Relaxed point defects in SbMg8Cu3O12 (P-31m)

Each is one defect in a periodic cell, named by the atoms that it adds and removes. Nearby atoms may have rearranged, and its site needn't be the most stable one. Unless it was free, the lattice is the bulk crystal's, which may come from another functional.

O in place of one Mg atom (Cu9Mg23O37Sb3, charge -3, atomic moments summing to 0.9 μB), loosely relaxed in r2SCAN:
72
Lattice="8.2917 4.7872 0 0 9.5744 0 0 0 10.8345" pbc="T T T"
Mg 2.765 7.977 0
O 4.597 4.861 0.915
O 4.548 11.125 0.908
O 7.44 12.742 0.915
O 2.396 3.284 1.057
O 7.181 5.865 1.056
O 1.982 6.306 1.058
O 4.604 8.139 1.058
O 1.707 9.494 1.055
O 7.007 10.01 1.064
O 0.003 3.204 1.981
Mg 4.623 4.804 2.849
Mg 4.593 11.175 2.842
Mg 7.379 12.748 2.849
Mg 1.75 3.214 2.879
Mg 7.445 6.459 2.877
Mg 7.402 9.481 2.885
Mg 1.857 6.37 2.971
Mg 4.614 7.997 2.971
Mg 1.829 9.57 2.969
O 5.53 12.766 3.448
O 2.751 1.605 3.519
O 2.789 4.779 3.546
O 0.003 6.361 3.527
O 5.552 6.396 3.523
O 5.526 9.598 3.547
O 8.277 14.348 3.542
O 2.766 7.978 3.582
O 0.012 3.177 4.032
Cu 5.528 3.191 5.286
Cu 2.752 1.592 5.36
Cu 2.773 4.818 5.365
Cu 0.012 6.371 5.37
Cu 5.536 6.402 5.365
Cu 2.761 7.977 5.422
Cu 0.018 9.55 5.361
Cu 5.496 9.569 5.365
Cu 8.28 7.991 5.768
O 5.523 3.189 7.126
O 2.752 1.6 7.212
O 2.759 4.823 7.191
O 5.529 6.386 7.218
O 0.025 9.556 7.187
O 5.492 9.557 7.191
O 8.29 11.165 7.221
O 2.759 7.979 7.268
O 8.285 7.983 7.572
Mg 3.682 3.216 7.747
Mg 6.464 4.772 7.749
Mg 6.424 11.158 7.75
Mg 0.924 1.554 7.909
Mg 0.95 4.818 7.917
Mg 3.694 6.384 7.864
Mg 0.912 7.968 7.866
Mg 6.401 7.991 7.915
Mg 3.671 9.587 7.863
O 3.694 3.381 9.65
O 6.607 4.687 9.652
O 6.291 11.082 9.653
O 0.984 1.264 9.769
O 1.174 5.002 9.778
O 3.685 6.351 9.789
O 0.895 7.996 9.791
O 6.142 8.089 9.778
O 3.713 9.589 9.788
Mg 5.528 3.191 10.727
Mg 2.701 1.612 10.815
Sb 2.829 4.812 10.8
Mg 0.013 6.321 10.818
Mg 5.575 6.428 10.817
Sb 5.476 9.616 10.797
Sb 8.282 14.295 10.798

O in place of one Sb atom (Cu9Mg24O37Sb2, charge -1), loosely relaxed in r2SCAN:
72
Lattice="8.2917 4.7872 0 0 9.5744 0 0 0 10.8345" pbc="T T T"
Sb 2.762 4.784 0.004
Mg 5.588 6.355 0.001
Mg 8.287 7.917 0.003
Mg 2.704 11.133 0.004
Mg 5.595 12.802 0.004
O 1.903 3.296 1.043
O 4.483 4.786 1.041
O 1.907 6.272 1.042
O 7.372 6.388 1.015
O 4.663 8.077 1.018
O 1.829 9.58 1.008
O 7.252 9.576 1.017
O 4.663 11.069 1.022
O 7.373 12.773 1.013
Mg 7.385 6.359 2.944
Mg 1.815 9.574 2.937
Mg 7.384 12.789 2.938
Mg 1.846 3.195 2.979
Mg 4.603 4.787 2.978
Mg 1.844 6.381 2.977
Mg 4.61 7.985 2.961
Mg 7.365 9.576 2.96
Mg 4.61 11.165 2.964
O 2.764 4.788 3.593
O 5.534 6.384 3.567
O 2.762 7.984 3.567
O 8.288 7.975 3.567
O 0.001 9.574 3.594
O 5.529 9.573 3.582
O 2.761 11.163 3.568
O 8.287 11.174 3.568
O 5.534 12.765 3.569
Cu 2.746 1.591 5.417
Cu 0.003 3.177 5.417
Cu 2.76 4.787 5.419
Cu 8.291 4.786 5.417
Cu 5.535 6.376 5.417
Cu 2.758 7.981 5.415
Cu 5.531 9.57 5.409
Cu 8.288 11.176 5.416
Cu 5.539 12.77 5.418
O 2.762 4.782 7.248
O 5.526 9.57 7.235
O 8.29 14.355 7.24
O 2.752 1.592 7.268
O 0.004 3.178 7.267
O 5.528 3.195 7.268
O 0 6.379 7.263
O 5.529 6.371 7.266
O 2.758 7.972 7.263
Mg 0.903 1.563 7.895
Mg 3.679 3.192 7.869
Mg 0.926 4.781 7.869
Mg 6.476 4.782 7.894
Mg 3.68 6.371 7.869
Mg 0.907 7.993 7.883
Mg 6.445 7.978 7.852
Mg 3.688 9.569 7.851
Mg 6.444 11.161 7.852
O 0.896 1.569 9.832
O 3.627 3.289 9.811
O 1.034 4.781 9.81
O 6.48 4.794 9.829
O 3.631 6.28 9.812
O 0.919 7.978 9.808
O 6.386 8.09 9.785
O 3.805 9.575 9.786
O 6.386 11.063 9.787
O 8.286 4.815 10.815
Mg 2.693 8.016 10.831
Sb 5.523 9.575 10.822
Mg 8.289 11.249 10.833

O in place of one Sb atom (Cu9Mg24O37Sb2, charge -3), loosely relaxed in r2SCAN:
72
Lattice="8.2917 4.7872 0 0 9.5744 0 0 0 10.8345" pbc="T T T"
Mg 0.037 6.49 0.003
Mg 2.808 11.148 0.043
Sb 2.809 4.721 0.058
Mg 5.628 6.411 0.073
Mg 8.19 7.983 0.148
Mg 5.755 12.85 0.059
O 4.525 8.168 0.907
O 1.889 9.583 0.869
O 7.245 9.675 0.929
O 4.645 11.056 1.008
O 1.959 3.215 1.124
O 4.522 4.704 1.116
O 1.956 6.187 1.085
O 7.356 12.567 1.093
O 7.013 6.968 1.357
Mg 4.709 7.868 2.805
Mg 7.399 9.426 2.838
Mg 1.826 9.506 2.793
Mg 4.653 11.082 2.941
Mg 7.397 12.675 2.931
Mg 1.886 3.123 3.048
Mg 4.631 4.699 3.038
Mg 1.877 6.305 2.999
Mg 7.365 6.352 3.067
O 2.824 7.937 3.45
O 0.018 6.247 3.532
O 5.573 9.469 3.502
O 0.029 9.508 3.587
O 2.792 11.062 3.564
O 5.546 12.673 3.636
O 0.069 3.153 3.698
O 2.794 4.721 3.662
O 5.491 6.298 3.687
Cu 2.84 8.011 5.291
Cu 5.538 9.519 5.328
Cu 0.021 9.567 5.419
Cu 8.241 11.05 5.352
Cu 2.722 11.141 5.412
Cu 5.496 3.206 5.464
Cu 0.06 3.296 5.518
Cu 2.727 4.817 5.49
Cu 5.39 6.384 5.504
O 2.753 8.064 7.122
O 5.492 9.629 7.151
O 8.192 11.201 7.162
O 2.697 1.678 7.269
O 5.468 3.283 7.304
O 8.256 4.833 7.263
O 2.688 4.88 7.321
O 5.424 6.448 7.338
O 8.28 8.093 7.36
Mg 0.898 7.98 7.801
Mg 6.396 8.052 7.833
Mg 3.661 9.64 7.763
Mg 6.38 11.221 7.806
Mg 0.852 1.652 7.879
Mg 3.619 3.283 7.911
Mg 6.416 4.872 7.946
Mg 0.875 4.968 8.045
Mg 3.544 6.493 8.002
O 1.286 7.307 9.49
O 6.358 8.139 9.743
O 3.806 9.648 9.672
O 6.359 11.099 9.714
O 3.642 3.234 9.844
O 0.725 1.603 9.873
O 1.08 4.538 9.903
O 6.56 4.933 9.856
O 3.786 6.146 9.883
O 0.21 0.389 10.477
Mg 2.67 7.961 10.75
Sb 5.508 9.62 10.758

O in place of one Sb atom (Cu9Mg24O37Sb2, charge -5), loosely relaxed in r2SCAN:
72
Lattice="8.2917 4.7872 0 0 9.5744 0 0 0 10.8345" pbc="T T T"
Mg 5.851 6.054 0.013
Mg 2.851 7.787 0.025
Mg 5.827 12.616 0.013
Mg 0.082 2.922 0.12
Sb 2.912 4.552 0.089
Mg 0.181 6.241 0.053
O 4.821 10.887 0.88
O 4.843 7.873 1.012
O 7.384 9.372 1.04
O 2.375 9.347 1.103
O 7.417 12.258 1.12
O 2.081 3.076 1.166
O 4.599 4.518 1.165
O 2.058 6.043 1.158
O 7.406 6.409 1.178
Mg 1.757 9.553 2.835
Mg 4.535 11.165 2.776
Mg 4.494 8.014 2.894
Mg 7.303 9.63 2.947
Mg 7.34 12.748 2.903
Mg 1.796 6.351 3.042
Mg 7.287 6.431 3.025
Mg 1.788 3.187 3.065
Mg 4.558 4.781 3.072
O 5.444 9.599 3.52
O 2.726 11.135 3.525
O 8.226 4.784 3.574
O 2.68 7.964 3.601
O 5.474 12.713 3.558
O 2.717 4.771 3.72
O 5.408 6.43 3.662
O 8.23 8.054 3.67
O 8.258 11.164 3.664
Cu 2.782 1.678 5.344
Cu 5.376 3.173 5.392
Cu 8.141 4.846 5.398
Cu 2.621 8.074 5.429
Cu 5.344 9.71 5.363
Cu 5.222 6.556 5.503
Cu 8.192 8.303 5.499
Cu 8.195 11.344 5.489
Cu 2.612 4.937 5.556
O 2.655 1.867 7.137
O 5.297 3.353 7.208
O 8.01 5.076 7.189
O 2.522 8.232 7.223
O 5.292 9.787 7.188
O 5.197 6.615 7.344
O 8.137 8.346 7.33
O 8.086 11.528 7.292
O 2.549 5.024 7.383
Mg 0.779 1.841 7.723
Mg 3.492 3.416 7.934
Mg 6.182 4.976 7.891
Mg 6.236 8.195 7.877
Mg 3.404 9.795 7.933
Mg 6.257 11.354 7.862
Mg 0.755 5.248 8.2
Mg 3.276 6.678 8.177
Mg 0.702 8.375 8.207
O 1.628 9.975 9.193
O 1.428 7.094 9.48
O 1.217 1.813 9.601
O 6.41 4.504 9.684
O 4.096 9.225 9.668
O 6.616 10.746 9.677
O 3.734 3.077 9.839
O 6.576 7.865 9.764
O 3.853 6 9.937
O 1.158 4.456 9.962
Sb 5.704 9.331 10.793
Mg 2.855 10.866 10.814

O in place of one Sb atom (Cu9Mg24O37Sb2, charge -2, atomic moments summing to 0.9 μB), loosely relaxed in r2SCAN:
72
Lattice="8.2917 4.7872 0 0 9.5744 0 0 0 10.8345" pbc="T T T"
O 0.667 0.394 0.004
Mg 2.93 1.699 0
Sb 2.782 4.778 0.039
Mg 5.616 6.366 0.009
Mg 8.247 7.994 0.127
O 1.859 9.698 0.846
O 4.55 8.154 0.943
O 7.241 9.625 0.995
O 4.647 11.054 1.023
O 1.956 3.283 1.115
O 4.474 4.773 1.089
O 1.932 6.249 1.078
O 7.316 12.569 1.085
O 7.145 6.79 1.203
Mg 4.601 7.965 2.863
Mg 7.364 9.544 2.924
Mg 1.764 9.597 2.869
Mg 7.352 12.745 2.944
Mg 1.842 3.198 3.038
Mg 4.58 4.77 3.006
Mg 1.832 6.368 2.993
Mg 7.319 6.411 3.022
Mg 4.612 11.148 2.952
O 2.734 8.022 3.468
O 5.522 9.539 3.53
O 8.261 4.791 3.574
O 5.454 6.384 3.604
O 2.747 11.134 3.555
O 8.281 11.135 3.579
O 5.502 12.746 3.59
O 0.009 3.202 3.671
O 2.751 4.79 3.652
Cu 2.783 8.024 5.324
Cu 2.703 1.561 5.416
Cu 5.436 6.402 5.425
Cu 5.518 9.525 5.355
Cu 0.007 9.572 5.417
Cu 8.269 11.073 5.403
Cu 5.486 12.739 5.417
Cu 0.056 3.171 5.508
Cu 2.723 4.789 5.475
O 5.491 6.382 7.248
O 2.777 7.968 7.162
O 5.521 9.551 7.179
O 8.258 11.092 7.227
O 5.495 12.743 7.244
O 2.717 1.588 7.277
O 2.73 4.785 7.3
O 8.275 14.318 7.259
O 0.02 3.127 7.363
Mg 0.919 7.907 7.811
Mg 6.429 7.966 7.838
Mg 3.687 9.561 7.794
Mg 6.421 11.144 7.822
Mg 3.665 3.192 7.883
Mg 6.417 4.773 7.888
Mg 3.656 6.378 7.9
Mg 0.896 1.5 7.969
Mg 0.904 4.77 7.961
O 1.145 7.604 9.639
O 6.239 4.865 9.744
O 3.817 9.638 9.718
O 6.363 11.073 9.74
O 3.61 3.29 9.812
O 3.65 6.251 9.829
O 6.378 8.134 9.751
O 1.041 4.657 9.881
O 1.025 1.556 9.99
Mg 2.75 7.943 10.702
Mg 5.711 3.309 10.826
Mg 0.017 6.484 10.827
Sb 5.528 9.604 10.79

O in place of one Sb atom (Cu9Mg24O37Sb2, charge -4, atomic moments summing to 0.9 μB), loosely relaxed in r2SCAN:
72
Lattice="8.2917 4.7872 0 0 9.5744 0 0 0 10.8345" pbc="T T T"
Mg 0.158 6.254 0.015
Mg 2.808 7.804 0.008
Mg 5.728 12.611 0.008
Mg 0.065 2.944 0.096
Sb 2.873 4.576 0.091
Mg 5.76 6.133 0.052
O 4.78 10.893 0.918
O 4.809 7.896 1.023
O 7.362 9.412 1.04
O 2.035 3.082 1.144
O 2.011 6.062 1.144
O 2.27 9.359 1.087
O 7.383 12.323 1.065
O 4.556 4.528 1.177
O 7.365 6.442 1.177
Mg 4.572 11.156 2.823
Mg 4.546 7.984 2.924
Mg 1.795 9.547 2.875
Mg 7.357 12.757 2.887
Mg 1.818 6.346 3.035
Mg 7.315 6.414 3.041
Mg 7.326 9.6 2.957
Mg 1.81 3.179 3.054
Mg 4.571 4.767 3.085
O 5.474 9.581 3.54
O 2.756 11.137 3.531
O 8.253 4.774 3.57
O 2.72 7.954 3.591
O 8.265 11.168 3.62
O 5.508 12.713 3.573
O 2.729 4.765 3.715
O 5.443 6.402 3.677
O 8.256 8.034 3.669
Cu 2.814 1.68 5.351
Cu 5.426 3.179 5.413
Cu 8.142 4.82 5.397
Cu 2.663 8.061 5.418
Cu 5.359 9.682 5.377
Cu 2.638 4.923 5.549
Cu 5.255 6.532 5.515
Cu 8.212 8.292 5.494
Cu 8.2 11.334 5.452
O 2.675 1.854 7.145
O 5.332 3.346 7.237
O 8.024 5.05 7.191
O 2.56 8.221 7.208
O 5.3 9.764 7.197
O 8.15 8.336 7.322
O 8.102 11.503 7.258
O 2.579 5.01 7.373
O 5.222 6.601 7.354
Mg 0.793 1.833 7.701
Mg 6.277 11.321 7.845
Mg 3.513 3.405 7.941
Mg 6.207 4.977 7.898
Mg 6.256 8.183 7.875
Mg 3.42 9.787 7.943
Mg 0.757 8.345 8.133
Mg 0.784 5.231 8.167
Mg 3.307 6.663 8.162
O 1.597 9.962 9.213
O 1.414 7.098 9.458
O 1.172 1.796 9.587
O 6.327 4.565 9.743
O 4.058 9.245 9.7
O 6.563 10.795 9.693
O 6.546 7.895 9.775
O 3.723 3.092 9.859
O 1.132 4.465 9.946
O 3.838 6.014 9.941
Sb 5.676 9.362 10.802
Mg 2.809 10.889 10.822

Cu in place of one O atom (Cu10Mg24O35Sb3, charge +1), loosely relaxed in r2SCAN:
72
Lattice="8.2917 4.7872 0 0 9.5744 0 0 0 10.8345" pbc="T T T"
Sb 0.058 9.523 0.081
O 4.629 8.03 0.944
O 1.931 3.25 1.008
O 4.506 4.766 1.011
O 1.938 6.288 0.963
O 7.396 6.312 1.019
O 7.248 9.532 1.002
O 4.62 11.024 0.976
O 7.367 12.735 1.02
Cu 1.794 8.982 1.793
Mg 1.793 6.374 2.912
Mg 4.555 8.009 2.891
Mg 4.577 11.172 2.93
Mg 1.821 3.223 2.953
Mg 4.582 4.792 2.963
Mg 7.321 6.402 2.956
Mg 7.327 9.565 2.962
Mg 7.339 12.75 2.967
O 2.639 8.104 3.442
O 2.738 4.83 3.548
O 5.458 6.423 3.543
O 5.476 9.572 3.536
O 5.495 3.192 3.563
O 8.275 7.976 3.563
O 8.27 11.156 3.555
O 2.788 1.713 3.675
O 8.168 4.798 3.664
Mg 1.741 9.756 4.126
Cu 5.512 3.214 5.414
Cu 2.741 4.809 5.378
Cu 0.003 6.342 5.401
Cu 5.5 6.385 5.393
Cu 2.821 7.778 5.356
Cu 8.287 7.971 5.413
Cu 5.487 9.542 5.365
Cu 2.942 1.905 5.516
Cu 7.928 4.763 5.499
O 2.75 4.768 7.205
O 5.54 6.352 7.241
O 2.761 7.939 7.205
O 5.512 9.548 7.193
O 8.286 11.136 7.244
O 2.781 1.624 7.325
O 0.004 3.161 7.259
O 8.262 4.776 7.29
O 5.541 12.771 7.263
Mg 0.924 4.759 7.843
Mg 3.694 6.336 7.789
Mg 0.901 7.956 7.823
Mg 6.443 7.969 7.814
Mg 3.683 9.555 7.799
Mg 6.433 11.137 7.81
Mg 0.917 1.57 7.885
Mg 3.707 3.227 7.865
Mg 6.446 4.776 7.935
O 3.691 6.191 9.732
O 0.944 1.466 9.849
O 3.686 3.281 9.792
O 1.054 4.746 9.8
O 0.916 8.004 9.778
O 6.392 8.04 9.768
O 3.762 9.532 9.77
O 6.376 11.03 9.763
O 6.627 4.75 9.864
Mg 2.859 7.815 10.563
Mg 2.837 1.658 10.697
Mg 0.003 3.15 10.828
Sb 2.788 4.746 10.815
Mg 5.577 6.334 10.822
Sb 5.533 9.536 10.789
Mg 8.278 11.132 10.793
Mg 5.562 12.737 10.829

Cu in place of one O atom (Cu10Mg24O35Sb3, charge +3), loosely relaxed in r2SCAN:
72
Lattice="8.2917 4.7872 0 0 9.5744 0 0 0 10.8345" pbc="T T T"
Mg 8.267 7.988 0.008
Mg 8.252 11.13 0.008
O 1.882 6.319 0.939
O 1.878 3.25 0.971
O 4.464 4.766 0.979
O 7.425 6.231 0.978
O 4.621 8.005 0.999
O 7.194 9.573 1.025
O 7.406 12.881 0.97
O 4.358 10.832 1.107
Cu 3.158 9.472 1.922
Mg 1.861 3.247 2.947
Mg 4.6 4.783 2.942
Mg 1.857 6.457 2.899
Mg 7.421 6.372 2.952
Mg 4.761 7.923 3.003
Mg 7.406 9.6 3.004
Mg 7.404 12.795 2.957
Mg 4.663 11.197 3.096
O 2.799 8.144 3.388
O 0.021 3.189 3.54
O 5.569 3.225 3.528
O 2.762 4.87 3.518
O 5.585 6.324 3.534
O 0.039 6.425 3.552
O 5.56 9.567 3.589
O 2.808 1.703 3.669
O 8.244 4.794 3.652
Mg 1.783 9.695 4.067
Cu 2.967 7.828 5.343
Cu 5.549 3.22 5.384
Cu 2.733 4.851 5.351
Cu 5.525 6.379 5.375
Cu 8.29 7.967 5.4
Cu 5.53 9.542 5.42
Cu 8.29 11.197 5.414
Cu 2.89 1.882 5.521
Cu 7.974 4.772 5.489
O 5.493 3.181 7.225
O 2.714 4.795 7.178
O 5.487 6.406 7.212
O 2.744 7.972 7.189
O 5.508 9.573 7.25
O 2.754 1.627 7.34
O 8.22 4.788 7.309
O 8.27 7.96 7.254
O 8.25 11.182 7.277
Mg 0.892 1.583 7.826
Mg 3.666 3.252 7.815
Mg 0.89 4.783 7.81
Mg 6.358 4.797 7.769
Mg 3.651 6.36 7.764
Mg 0.901 7.988 7.793
Mg 6.425 7.979 7.816
Mg 3.671 9.566 7.798
Mg 6.4 11.169 7.851
O 6.411 4.782 9.722
O 3.627 6.209 9.718
O 3.632 3.3 9.763
O 0.985 4.77 9.793
O 6.376 8.031 9.799
O 0.903 8.146 9.848
O 3.717 9.501 9.797
O 0.913 1.392 9.864
O 6.258 11.103 9.866
Mg 2.799 1.708 10.592
Mg 2.818 7.789 10.586
Sb 8.074 4.772 10.663
Mg 5.445 3.231 10.767
Sb 2.725 4.77 10.8
Mg 5.451 6.357 10.788
Sb 5.494 9.511 10.794

Cu in place of one O atom (Cu10Mg24O35Sb3, charge -1), loosely relaxed in r2SCAN:
72
Lattice="8.2917 4.7872 0 0 9.5744 0 0 0 10.8345" pbc="T T T"
Sb 0.001 0.003 0.046
Sb 2.789 4.786 0.011
O 4.691 8.044 0.925
O 4.679 11.104 0.93
O 1.951 3.284 1.016
O 4.503 4.781 1.042
O 1.951 6.279 1.019
O 7.306 6.455 1.013
O 7.269 9.578 0.954
O 7.315 12.696 1.024
Cu 2.121 9.545 1.503
Mg 7.321 6.409 2.934
Mg 4.505 8.025 2.874
Mg 7.319 9.58 2.904
Mg 4.514 11.141 2.88
Mg 7.33 12.755 2.943
Mg 1.816 3.197 2.952
Mg 4.57 4.793 2.987
Mg 1.817 6.392 2.954
O 5.471 3.163 3.542
O 5.464 6.426 3.534
O 8.262 8.001 3.524
O 5.483 9.579 3.513
O 8.263 11.157 3.533
O 2.724 4.792 3.574
O 2.762 1.706 3.732
O 8.172 4.798 3.662
O 2.765 7.873 3.751
Mg 1.832 9.576 3.854
Cu 5.514 9.573 5.345
Cu 5.496 3.192 5.389
Cu 2.748 4.789 5.408
Cu 5.494 6.395 5.381
Cu 8.276 8.032 5.365
Cu 8.281 11.116 5.375
Cu 2.881 1.845 5.541
Cu 8.032 4.79 5.487
Cu 2.877 7.727 5.557
O 0.002 3.21 7.205
O 5.546 3.206 7.24
O 2.763 4.783 7.241
O 0.001 6.358 7.215
O 5.549 6.365 7.234
O 5.517 9.573 7.176
O 8.288 14.357 7.295
O 2.797 1.631 7.355
O 2.796 7.936 7.373
Mg 0.919 1.618 7.842
Mg 6.449 7.991 7.783
Mg 3.7 9.572 7.824
Mg 6.447 11.154 7.789
Mg 3.719 3.235 7.864
Mg 0.93 4.782 7.864
Mg 6.457 4.786 7.901
Mg 3.723 6.329 7.861
Mg 0.916 7.949 7.852
O 0.958 1.696 9.748
O 6.385 8.105 9.717
O 6.38 11.052 9.722
O 3.701 3.344 9.785
O 1.068 4.786 9.804
O 6.516 4.784 9.822
O 3.707 6.222 9.782
O 0.955 7.883 9.759
O 3.767 9.574 9.769
Mg 2.822 1.73 10.625
Mg 2.828 7.834 10.619
Mg -0.001 3.18 10.796
Mg 0.004 6.395 10.803
Mg 5.566 6.376 10.827
Sb 5.53 9.576 10.779
Mg 5.569 12.771 10.828

Cu in place of one O atom (Cu10Mg24O35Sb3, charge -3), loosely relaxed in r2SCAN:
72
Lattice="8.2917 4.7872 0 0 9.5744 0 0 0 10.8345" pbc="T T T"
Mg 5.588 6.365 0.003
Mg 5.589 12.778 0.007
Sb 0.087 9.576 0.099
Sb 5.551 9.568 0.119
O 1.928 3.315 0.95
O 4.503 4.784 0.974
O 1.934 6.255 0.954
O 4.462 7.684 1.011
O 7.586 9.576 1.04
O 4.444 11.475 1.019
O 7.353 6.417 1.064
O 7.362 12.733 1.075
Cu 2.59 9.581 1.355
Mg 1.808 3.181 2.87
Mg 4.566 4.792 2.904
Mg 1.807 6.403 2.872
Mg 4.483 7.996 2.894
Mg 7.361 9.579 2.931
Mg 4.487 11.165 2.9
Mg 7.308 6.406 2.964
Mg 7.314 12.753 2.974
O 2.712 4.79 3.481
O 5.497 9.578 3.536
O 5.463 3.189 3.577
O 5.46 6.397 3.573
O 8.277 7.979 3.557
Mg 1.811 9.573 3.563
O 8.276 11.175 3.568
O 8.159 4.795 3.675
O 2.72 1.718 3.758
O 2.724 7.858 3.765
Cu 2.724 4.787 5.31
Cu 5.519 3.227 5.409
Cu 5.519 6.352 5.405
Cu 8.284 7.991 5.385
Cu 5.495 9.571 5.383
Cu 8.286 11.156 5.397
Cu 8.085 4.791 5.497
Cu 2.806 1.776 5.551
Cu 2.805 7.795 5.557
O 2.746 4.784 7.136
O 5.562 3.216 7.25
O 5.562 6.351 7.248
O 8.277 7.989 7.216
O 5.485 9.572 7.233
O 8.277 11.153 7.226
O 0.001 9.569 7.31
O 2.782 1.617 7.364
O 2.779 7.949 7.371
Mg 3.709 3.246 7.78
Mg 0.931 4.782 7.819
Mg 3.709 6.32 7.783
Mg 0.907 1.617 7.878
Mg 0.906 7.949 7.887
Mg 6.44 7.983 7.851
Mg 3.664 9.57 7.942
Mg 6.439 11.16 7.856
Mg 6.47 4.783 7.964
O 3.693 3.389 9.674
O 1.096 4.791 9.721
O 3.693 6.182 9.678
O 0.941 1.723 9.76
O 0.938 7.859 9.771
O 6.44 7.983 9.755
O 6.44 11.167 9.759
O 6.581 4.784 9.865
O 3.487 9.574 9.853
Mg 2.825 1.832 10.57
Mg 2.829 7.744 10.58
Sb 2.794 4.784 10.779
Mg 8.289 7.986 10.801
Mg 8.288 11.164 10.806

Cu in place of one O atom (Cu10Mg24O35Sb3, charge +2, atomic moments summing to 0.7 μB), loosely relaxed in r2SCAN:
72
Lattice="8.2917 4.7872 0 0 9.5744 0 0 0 10.8345" pbc="T T T"
Sb 8.262 4.777 0.002
O 1.907 6.307 0.939
O 1.905 3.263 0.973
O 4.496 4.773 0.99
O 7.411 6.316 1.011
O 4.579 8.026 0.992
O 7.196 9.575 1.014
O 7.385 12.812 1.005
O 4.347 10.819 1.097
Cu 2.903 9.451 1.743
Mg 1.846 3.242 2.935
Mg 1.843 6.447 2.891
Mg 4.594 4.789 2.953
Mg 7.367 6.406 2.962
Mg 4.686 7.968 2.979
Mg 7.388 9.597 2.982
Mg 4.611 11.169 3.049
Mg 7.357 12.767 2.966
O 2.759 8.124 3.426
O 2.748 4.859 3.518
O 2.767 1.683 3.65
O 0.013 3.2 3.55
O 5.516 3.199 3.553
O 8.162 4.799 3.647
O 0.026 6.412 3.554
O 5.527 6.369 3.554
O 5.549 9.574 3.584
Mg 1.72 9.685 3.994
Cu 5.534 3.226 5.41
Cu 2.725 4.834 5.35
Cu -0.001 6.382 5.411
Cu 5.526 6.372 5.401
Cu 2.902 7.836 5.35
Cu 8.291 7.986 5.405
Cu 5.543 9.556 5.414
Cu 2.87 1.849 5.499
Cu 7.954 4.776 5.482
O 2.729 4.787 7.178
O 5.524 6.381 7.243
O 2.753 7.955 7.199
O 5.516 9.573 7.241
O 2.766 1.63 7.322
O 5.528 3.205 7.258
O 8.252 4.788 7.281
O 8.278 7.966 7.254
O 8.259 11.167 7.267
Mg 0.9 1.585 7.838
Mg 3.688 3.247 7.816
Mg 0.907 4.781 7.819
Mg 3.677 6.347 7.766
Mg 0.9 7.98 7.804
Mg 6.434 7.981 7.823
Mg 3.675 9.563 7.783
Mg 6.426 4.797 7.871
Mg 6.413 11.166 7.854
O 3.67 6.198 9.717
O 0.918 1.476 9.828
O 3.682 3.312 9.764
O 1.018 4.771 9.787
O 6.578 4.794 9.809
O 6.366 8.05 9.793
O 0.9 8.068 9.804
O 3.726 9.51 9.764
O 6.261 11.094 9.849
Mg 2.808 7.783 10.544
Mg 2.8 1.723 10.58
Mg 5.544 3.273 10.76
Sb 2.759 4.768 10.805
Mg 5.534 6.351 10.807
Mg 8.278 7.979 10.824
Sb 5.482 9.52 10.801
Mg 8.262 11.147 10.823

Cu in place of one O atom (Cu10Mg24O35Sb3, charge -2, atomic moments summing to 0.6 μB), loosely relaxed in r2SCAN:
72
Lattice="8.2917 4.7872 0 0 9.5744 0 0 0 10.8345" pbc="T T T"
Mg 5.517 3.192 0.032
Mg 5.52 6.38 0.032
Sb 0.033 9.579 0.182
O 1.87 6.258 0.948
O 1.863 3.314 0.953
O 4.461 4.789 0.984
O 7.524 9.574 1.001
O 7.274 6.457 1.089
O 4.354 7.74 1.097
O 4.345 11.418 1.111
O 7.274 12.699 1.092
Cu 3.397 9.583 1.259
Mg 1.852 3.188 2.884
Mg 4.596 4.787 2.915
Mg 1.849 6.389 2.882
Mg 7.386 9.576 2.926
Mg 7.346 6.403 2.994
Mg 4.554 7.95 3.005
Mg 4.555 11.203 3.015
Mg 7.347 12.751 2.997
Mg 1.852 9.575 3.193
O 0.02 3.2 3.549
O 2.752 4.789 3.5
O 5.51 3.217 3.613
O 8.255 4.791 3.608
O 0.019 6.377 3.552
O 5.509 6.361 3.607
O 5.536 9.574 3.566
O 2.718 1.664 3.705
O 2.721 7.911 3.703
Cu 2.737 4.786 5.331
Cu 0.024 3.196 5.383
Cu 5.542 3.271 5.44
Cu 8.207 4.792 5.445
Cu 5.54 6.306 5.435
Cu 0.024 6.374 5.387
Cu 5.513 9.571 5.411
Cu 2.709 1.693 5.511
Cu 2.713 7.879 5.509
O 2.742 4.785 7.156
O 8.274 7.981 7.218
O 8.273 11.161 7.22
O 2.739 1.62 7.333
O 5.544 3.227 7.278
O 8.272 4.785 7.275
O 5.542 6.343 7.275
O 2.737 7.949 7.332
O 5.467 9.572 7.258
Mg 3.686 3.231 7.789
Mg 0.919 4.784 7.803
Mg 3.685 6.338 7.792
Mg 6.433 7.973 7.82
Mg 6.432 11.17 7.821
Mg 0.88 1.6 7.891
Mg 0.878 7.968 7.891
Mg 3.621 9.571 7.921
Mg 6.468 4.785 7.987
O 3.653 3.36 9.705
O 1.067 4.792 9.717
O 3.646 6.216 9.712
O 6.468 7.965 9.74
O 6.469 11.185 9.739
O 0.85 1.62 9.798
O 0.844 7.958 9.8
O 3.36 9.577 9.815
O 6.594 4.785 9.91
Mg 2.727 1.803 10.589
Mg 2.724 7.784 10.591
Sb 2.752 4.777 10.788
Mg 8.287 7.949 10.818
Sb 5.708 9.575 10.801
Mg 8.282 11.199 10.817
